Relaxed point defects in ScNbN2 (P63/mmc)

Each is one defect in a periodic cell, named by the atoms that it adds and removes. Nearby atoms may have rearranged, and its site needn't be the most stable one. Unless it was free, the lattice is the bulk crystal's, which may come from another functional.

One N vacancy (N47Nb24Sc24, net moment 0.8 μB), relaxed in r2SCAN:
95
Lattice="0 0 10.5914 9.2051 5.3146 0 -9.2051 5.3146 0" pbc="T T T"
Sc -4.6 2.657 0.001
Sc 4.6 2.657 0.001
Sc -3.067 5.313 0.001
Sc 3.067 5.313 0.001
Sc -1.533 7.974 0.001
Sc 1.533 7.974 0.001
N -1.531 0.887 1.306
N 1.531 0.887 1.306
N -6.135 3.544 1.309
N -3.066 3.542 1.308
N 0 3.54 1.306
N 3.066 3.542 1.308
N 6.135 3.544 1.309
N -4.603 6.198 1.309
N -1.532 6.201 1.309
N 1.532 6.201 1.309
N 4.603 6.198 1.309
N 0 8.861 1.308
Nb -3.067 1.771 2.648
Nb 3.067 1.771 2.648
Nb -7.671 4.43 2.648
Nb -1.533 4.428 2.648
Nb 1.533 4.428 2.648
Nb 7.671 4.43 2.648
Nb -3.068 7.086 2.648
Nb 3.068 7.086 2.648
Nb 0 1.772 2.651
Nb -4.605 4.43 2.651
Nb 4.605 4.43 2.651
Nb 0 7.083 2.651
N -1.531 0.887 3.993
N 1.531 0.887 3.993
N -6.136 3.542 3.988
N -3.066 3.542 3.992
N 0 3.54 3.993
N 3.066 3.542 3.992
N 6.136 3.542 3.988
N -4.602 6.2 3.988
N -1.535 6.201 3.988
N 1.535 6.201 3.988
N 4.602 6.2 3.988
N 0 8.86 3.992
Sc -1.578 2.683 5.26
Sc 1.578 2.683 5.26
Sc -6.145 5.32 5.301
Sc -3.072 5.321 5.301
Sc 0 5.304 5.301
Sc 3.072 5.321 5.301
Sc 6.145 5.32 5.301
Sc -4.595 7.972 5.301
Sc -1.538 7.965 5.301
Sc 1.538 7.965 5.301
Sc 4.595 7.972 5.301
Sc 0 10.579 5.26
N -7.665 4.429 6.6
N -4.6 4.427 6.603
N -1.531 4.434 6.6
N 1.531 4.434 6.6
N 4.6 4.427 6.603
N 7.665 4.429 6.6
N -6.134 7.081 6.6
N -3.068 7.086 6.607
N 0 7.089 6.603
N 3.068 7.086 6.607
N 6.134 7.081 6.6
Nb -3.056 3.536 7.937
Nb 3.056 3.536 7.937
Nb 0 3.577 7.947
Nb -7.642 6.183 7.947
Nb -4.598 6.199 7.944
Nb -1.536 6.205 7.944
Nb 1.536 6.205 7.944
Nb 4.598 6.199 7.944
Nb 7.642 6.183 7.947
Nb -3.072 8.854 7.944
Nb 0 8.872 7.937
Nb 3.072 8.854 7.944
N 0 1.772 9.24
N -4.598 4.426 9.282
N -1.538 4.433 9.288
N 1.538 4.433 9.288
N 4.598 4.426 9.282
N -6.131 7.087 9.288
N -3.068 7.086 9.288
N 0 7.092 9.282
N 3.068 7.086 9.288
N 6.131 7.087 9.288
N -1.536 9.738 9.288
N 1.536 9.738 9.288
Sc 0 0.008 10.572
Sc -1.527 2.653 10.572
Sc 1.527 2.653 10.572
Sc -6.136 5.314 10.589
Sc 0 5.315 10.589
Sc 6.136 5.314 10.589
